Relaxed surfaces of ScNbO4 (I41md)

Miller indices refer to the conventional cell with roughly a = 6.8 Å, c = 6.2 Å. A slab's termination, or an adsorbate's site, needn't be the most stable one. Unless it was free, the lattice is the bulk crystal's, which may come from another functional.

A (100) slab (8 Nb, 32 O and 8 Sc atoms), relaxed in r2SCAN:
48
Lattice="6.28 0 0 0 6.741 0 0 0 27.6811" pbc="T T F"
O 4.604 0 7.286
O 1.657 0 7.447
Nb 3.217 0 8.422
Sc 6.243 0 8.546
O 3.211 2.097 8.631
O 6.129 2.121 8.598
O 3.211 4.645 8.631
O 6.129 4.62 8.598
Sc 1.525 3.371 8.919
Nb 4.715 3.371 9.006
O 4.606 0 9.942
O 1.536 0 10.066
O 4.737 3.371 10.849
O 1.443 3.371 10.878
Nb 1.607 0 11.92
Sc 4.688 0 11.93
O 3.015 1.3 12.1
O 3.015 5.441 12.1
O 0.055 1.35 12.153
Sc 3.105 3.371 12.243
O 0.055 5.391 12.153
Nb 0.059 3.371 12.367
O 1.478 3.371 13.544
O 4.779 3.371 13.479
O 4.618 0 14.138
O 1.639 0 14.202
Nb 3.199 0 15.315
Sc 6.245 0 15.438
O 3.195 2.021 15.529
O 3.195 4.72 15.529
O 6.155 2.071 15.581
O 6.155 4.67 15.581
Sc 1.548 3.371 15.751
Nb 4.747 3.371 15.761
O 1.597 0 16.832
O 4.583 0 16.803
O 4.676 3.371 17.615
O 1.466 3.371 17.739
Nb 1.575 0 18.675
Sc 4.665 0 18.762
O 0.071 1.274 19.05
O 0.071 5.467 19.05
O 2.989 1.25 19.083
Sc 3.103 3.371 19.135
O 2.989 5.491 19.083
Nb 0.077 3.371 19.26
O 4.797 3.371 20.234
O 1.464 3.371 20.395

A (103) slab (12 Nb, 48 O and 12 Sc atoms), relaxed in r2SCAN with the first 29 atoms held:
72
Lattice="6.741 0 0 -3.3705 10.5879 0 0 0 26.9512" pbc="T T F"
O 1.298 0.463 11.39
O 5.443 0.463 11.39
O 0 5.372 11.448
Sc 3.371 0.43 11.496
O 3.371 6.127 11.505
Nb 0 7.314 12.056
O 3.371 8.605 12.274
Nb 0 3.63 12.556
O 2.036 3.631 12.552
O 4.705 3.631 12.552
O 0 9.26 12.656
Sc 3.371 10.552 12.996
O 3.371 1.221 13.447
O -1.298 6.901 13.389
O 1.298 6.901 13.389
O 0 1.977 13.504
Sc 3.371 6.867 13.496
Nb 3.371 3.164 14.055
O 0 4.455 14.273
O -2.036 10.069 14.551
Nb 0 10.068 14.555
O 2.036 10.069 14.551
O 3.371 5.11 14.655
Sc 0 6.402 14.995
O 2.073 2.75 15.388
O 4.668 2.75 15.388
O 3.371 7.659 15.447
Sc 0 2.717 15.495
O 0 8.415 15.503
O 3.371 3.21 7.413
Nb 3.371 4.951 8.305
O 0 6.335 8.346
Nb 3.371 1.54 8.622
O 3.371 6.808 8.575
O 1.409 1.392 8.657
O 5.332 1.392 8.657
O 0 10.24 9.032
Sc 0 8.142 9.055
O 2.043 4.512 9.464
O 4.698 4.512 9.464
Sc 0 4.794 9.536
O 3.371 9.514 9.551
Nb 0 0.983 9.946
O 3.371 2.177 10.341
O -1.318 7.785 10.531
O 1.318 7.785 10.531
Nb 3.371 7.916 10.474
O 0 2.881 10.664
Sc 3.371 4.181 11.161
Nb 3.371 9.514 15.922
O 3.371 0.248 16.277
Nb 3.371 5.863 16.517
O -1.417 5.997 16.491
O 1.417 5.997 16.491
O 0 0.893 16.594
Sc 3.371 2.165 17.164
O 0 3.607 17.395
Sc 0 8.864 17.421
O -2.073 9.171 17.374
O 2.073 9.171 17.374
O 3.371 4.227 17.472
Nb 0 5.352 18.347
Nb 0 1.534 18.391
O 3.371 6.69 18.417
O 1.838 1.979 18.504
O 4.903 1.979 18.504
O 0 7.311 18.547
Sc 3.371 8.706 18.775
Sc 3.371 4.885 19.304
O -1.39 4.991 19.517
O 1.39 4.991 19.517
O 3.371 10.578 19.474

A (323) slab (16 Nb, 64 O and 16 Sc atoms), relaxed in r2SCAN with the first 38 atoms held:
96
Lattice="9.213 0 0 -0.3258 11.1066 0 0 0 26.4179" pbc="T T F"
O 0.412 3.093 11.128
Nb 2.433 8.241 11.084
O 0.533 8.184 11.208
Sc 3.872 0.697 11.391
O 7.038 4.384 11.424
O 7.043 9.457 11.633
Sc 4.942 4.241 11.739
O 2.436 10.095 11.923
O 2.856 4.124 11.996
Nb 5.97 7.765 12.13
O 0.412 5.456 12.202
O 0.202 0.303 12.258
Nb 7.366 0.202 12.478
O 5.019 6.161 12.522
O 5.465 0.146 12.603
Sc 8.479 3.765 12.785
O 2.432 7.452 12.819
O 2.762 1.419 13.028
Sc 0.336 7.309 13.134
O 7.369 2.057 13.318
O 7.462 7.193 13.39
Nb 1.363 10.834 13.524
O 5.019 8.524 13.596
O 4.809 3.371 13.652
Nb 2.759 3.271 13.873
O 0.412 9.23 13.917
O 0.859 3.215 13.997
Sc 3.872 6.834 14.18
O 7.038 10.521 14.213
O 7.369 4.488 14.422
Sc 4.942 10.378 14.528
O 2.762 5.126 14.712
O 2.856 10.261 14.785
Nb 6.295 2.796 14.919
O 0.738 0.486 14.991
O 0.202 6.44 15.047
O 5.344 1.192 15.311
Nb 7.366 6.34 15.267
O 0.813 8.942 6.978
O 2.537 0.552 7.303
O 4.317 7.379 7.966
O 4.487 2.384 8.123
Nb 1.401 10.101 8.1
O 0.589 2.081 8.414
Nb 2.401 2.145 8.443
Sc 3.678 5.821 8.749
O 6.709 9.138 8.654
O 7.039 3.354 8.894
Sc 4.839 9.011 8.922
O 2.408 4.069 9.008
Nb 5.788 1.826 9.318
O 2.605 9.179 9.266
O -0.001 10.436 9.334
O -0.149 5.327 9.517
O 5.05 0.099 9.559
O 5.19 5.117 9.786
Nb 7.176 5.06 9.753
Sc 8.014 8.809 9.952
O 2.386 1.263 10.064
O 2.439 6.403 10.249
Sc 0.182 1.202 10.284
O 7.032 6.987 10.531
O 7.406 1.07 10.609
Nb 1.314 4.725 10.694
O 4.936 2.405 10.854
O 4.508 8.313 10.875
O 5.45 6.319 15.4
O 2.852 2.527 15.643
Sc 8.497 10.026 15.603
O 2.785 7.481 15.898
Sc 0.84 2.235 16.052
O 7.847 2.302 16.1
O 7.399 8.195 16.121
O 5.431 3.576 16.429
Nb 1.887 5.867 16.383
O 4.791 9.527 16.547
O 0.757 4.184 16.721
O 0.815 9.314 16.724
Nb 2.826 9.619 16.869
Sc 4.359 1.765 17.005
O 7.295 5.573 17.035
Sc 5.149 5.572 17.24
O 7.226 10.657 17.194
O 3.124 0.258 17.385
O 3.221 5.204 17.486
Nb 6.464 8.826 17.645
O 0.34 1.289 17.765
Nb 7.689 1.578 17.858
O 0.723 6.464 17.958
Sc 8.753 4.764 18.085
O 5.452 7.351 18.146
O 5.829 1.356 18.253
Sc 0.571 8.39 18.415
O 2.515 8.835 18.528
O 7.905 3.166 18.871
O 7.823 8.658 18.915

A (110) slab (6 Nb, 24 O and 6 Sc atoms), relaxed in r2SCAN:
36
Lattice="5.7079 0 0 -2.2532 5.2444 0 0 0 28.7043" pbc="T T F"
O 4.495 0.925 7.41
O 0.089 3.563 7.371
Nb -0.981 2.445 8.388
Sc 0.694 5.218 8.397
O 2.889 2.019 9.067
O -1.091 4.491 9.388
O 0.06 1.804 9.829
O 1.885 4.581 9.865
Sc 1.794 2.628 10.695
Nb -2.159 5.13 10.801
O 1.624 0.778 11.705
O 3.434 3.475 11.686
O 4.475 0.752 12.238
O 0.581 3.518 12.203
Nb 0.667 5.145 13.147
Sc -1.074 2.608 13.195
O -0.943 4.539 14.048
O 2.917 1.788 14.122
O 1.79 4.41 14.582
O 0.184 1.916 14.656
Sc -2.2 5.23 15.509
Nb 1.794 2.523 15.557
O 1.707 0.895 16.501
O 3.349 3.374 16.466
O 4.56 0.853 17.018
O 0.497 3.4 16.999
Nb -1.032 2.507 17.903
Sc 2.92 0.006 18.01
O 3.012 1.959 18.839
O -1.067 4.426 18.876
O 0.035 1.869 19.316
O 1.762 4.641 19.637
Sc 1.82 2.596 20.307
Nb -2.108 5.067 20.317
O 1.215 0.941 21.333
O 3.369 3.547 21.294

A (111) slab (12 Nb, 48 O and 12 Sc atoms), relaxed in r2SCAN with the first 27 atoms held:
72
Lattice="9.213 0 0 4.2807 8.1581 0 0 0 25.8598" pbc="T T F"
O 5.019 4.747 10.734
O 7.369 0.567 10.816
O 11.645 5.968 11.247
O 4.809 1.805 11.371
Sc 9.549 5.773 11.533
Nb 2.759 1.668 11.571
O 0.859 1.591 11.683
O 7.462 5.614 11.765
O 5.019 6.891 12.196
O 7.369 2.773 12.32
Nb 6.295 1.021 12.52
Sc 3.872 5.126 12.482
O 9.625 7.532 12.633
O 2.762 3.352 12.715
O 2.758 0.595 13.145
O 9.415 4.59 13.269
Sc 0.662 0.4 13.431
Nb 7.366 4.453 13.469
O 5.465 4.376 13.582
O 7.788 0.241 13.664
O 5.344 1.518 14.094
O 11.975 5.558 14.218
Nb 10.902 3.806 14.418
Sc 8.479 7.911 14.38
O 9.951 2.159 14.531
O 7.369 6.137 14.613
O 7.364 3.38 15.044
O 6.358 4.287 6.74
O 6.549 8.117 7.373
O 9.364 4.245 7.452
Sc 0.492 0.219 7.9
Nb 7.52 4.379 7.999
O 11.926 8.002 7.967
O 4.704 1.476 8.367
O 11.737 5.244 8.585
Sc 8.046 7.999 8.598
O 9.719 1.973 8.837
Nb 10.62 3.774 8.875
O 7.137 5.954 9.005
O 7.013 3.075 9.277
Nb 11.578 7.044 9.484
O 4.561 7.174 9.521
Sc 4.962 2.836 9.592
O 9.708 6.938 9.673
O 2.831 2.867 9.937
O 9.477 4.135 10.272
O 2.761 0.055 10.445
Sc 8.47 2.216 10.512
Nb 5.941 6.376 10.6
Sc 5.32 3.202 15.228
Nb 12.163 7.178 15.238
O 4.809 7.325 15.189
O 3.201 3.089 15.576
O 10.13 7.39 15.703
O 10.041 4.355 16.058
O 3.075 0.179 16.295
O 7.931 0.782 16.297
Sc 8.809 2.683 16.447
O 5.432 4.842 16.433
Nb 6.548 6.52 16.584
O 5.093 1.859 16.884
O 12.037 6.112 16.935
Nb 2.97 2.053 17.145
Sc 9.957 6.144 17.212
O 7.999 5.786 17.415
O 1.209 1.949 17.469
Nb 6.585 1.021 17.602
Sc 4.236 5.18 17.918
O 5.461 6.76 18.069
O 7.565 2.454 18.169
O 3.482 3.325 18.406
O 10.384 7.683 18.57

A (114) slab (14 Nb, 56 O and 14 Sc atoms), relaxed in r2SCAN with the first 34 atoms held:
84
Lattice="9.5333 0 0 -4.7666 10.0371 0 0 0 26.0854" pbc="T T F"
O -3.849 9.475 11.008
O -1.466 4.977 11.18
O 0.944 9.446 11.178
O 3.327 4.899 11.333
Sc 2.383 0.795 11.573
Nb 7.15 0.775 11.633
O 6.232 6.72 11.754
O 3.849 2.222 11.925
O 1.439 6.692 11.924
O -0.944 2.144 12.079
Sc 4.767 8.077 12.318
Nb 0 8.057 12.378
O 5.684 3.965 12.499
O 0.944 3.937 12.669
O 3.301 9.504 12.671
O -1.439 9.426 12.824
Sc -2.383 5.322 13.064
Nb 2.383 5.303 13.124
O 6.232 1.21 13.245
O 1.439 1.182 13.415
O -0.918 6.749 13.416
O 3.823 6.671 13.57
Sc 4.767 2.567 13.81
Nb 0 2.548 13.869
O 0.918 8.492 13.99
O 3.301 3.994 14.162
O -3.823 8.464 14.16
O -1.439 3.916 14.315
Nb -2.383 9.83 14.615
Sc 2.383 9.85 14.555
O 1.466 5.738 14.736
O 8.616 1.24 14.907
O 6.206 5.709 14.906
O 3.823 1.161 15.061
O 1.351 3.231 7.438
O 5.726 0.437 8.077
O 0.752 0.427 8.214
Nb 0.052 4.479 8.181
O -1.3 5.804 8.338
Sc 7.024 1.601 8.72
Nb 2.235 1.898 8.761
O 1.312 7.538 8.809
O -0.975 3.159 8.909
O -3.394 7.67 8.967
O 3.692 3.025 9.166
Sc 0.192 9.083 9.244
Nb 4.962 9.103 9.389
O 3.146 0.408 9.511
O 1.019 4.836 9.667
O 5.786 4.889 9.781
O 8.051 0.32 9.857
Nb -2.4 6.331 10.044
Sc 2.297 6.545 10.084
O 1.355 2.17 10.346
O 3.85 7.766 10.389
O 6.22 2.14 10.461
O -0.981 7.668 10.611
Nb 4.749 3.642 10.821
Sc -0.115 3.58 10.961
Nb 4.906 6.968 15.24
Sc 0.068 7.05 15.414
O 0.96 2.91 15.506
O -1.444 8.529 15.607
O 5.755 2.924 15.681
O 3.397 8.437 15.769
Sc 2.495 4.153 15.979
O 1.519 0.177 16.31
O 6.255 0.353 16.431
Nb 7.3 4.276 16.365
O -1.075 5.727 16.417
O 3.809 5.792 16.353
Nb 4.698 1.53 16.718
Sc -0.248 1.383 16.787
O 5.749 7.494 17.034
O 0.911 7.853 17.122
O -1.24 3.012 17.241
O 3.54 2.988 17.224
Sc -2.181 8.882 17.373
Nb 2.589 8.644 17.469
O 6.176 4.768 17.804
O 3.854 0.267 17.884
O 8.389 0.121 18.017
Sc 4.75 6.088 18.054
O 3.32 7.395 18.647

A (211) slab (8 Nb, 32 O and 8 Sc atoms), relaxed in r2SCAN with the first 18 atoms held:
48
Lattice="5.7079 0 0 -0.5259 9.198 0 0 0 25.6148" pbc="T T F"
O -0.1 3.833 11.005
O 3.021 8.294 11.058
Sc 2.862 6.186 11.263
O 2.754 4.09 11.429
O 0.051 8.456 11.57
Sc 2.261 0.466 11.942
O 3.953 1.711 12.26
O 1.178 5.956 12.505
Nb 1.1 3.898 12.649
O 1.099 1.995 12.729
O 4.148 6.336 12.886
Nb -0.027 7.376 13.328
O 1.628 8.546 13.723
O 5.274 3.809 13.776
Sc 5.115 1.701 13.98
O 4.482 8.803 14.147
O 2.305 3.97 14.288
Sc 3.989 5.178 14.66
O 1.4 6.682 6.722
O 0.925 3.428 8.134
Nb 1.827 7.436 8.205
O 3.465 8.396 8.239
O 0.454 8.715 8.614
Sc 1.049 1.666 8.697
O 3.984 3.749 8.996
Sc 0.035 4.76 9.164
O 1.646 6.116 9.55
O 5.127 1.244 9.792
O 4.548 6.503 9.911
Nb 4.532 8.397 9.894
O 2.375 1.585 10.154
Nb 3.903 2.73 10.512
O 3.362 1.421 15.111
O -0.092 6.432 15.076
Nb 2.971 8.563 15.502
O 2.806 6.666 15.645
O 0.522 1.989 15.795
Nb 2.326 2.746 15.978
O 3.982 3.959 16.379
Sc 0.996 6.544 16.706
O 1.342 8.539 16.718
O 1.309 4.426 16.756
O 4.156 8.903 16.869
Sc 0.569 0.84 17.449
O 2.338 1.958 17.612
Nb 5.408 3.996 17.629
O -0.282 5.724 18.246
O 5.503 2.447 18.593
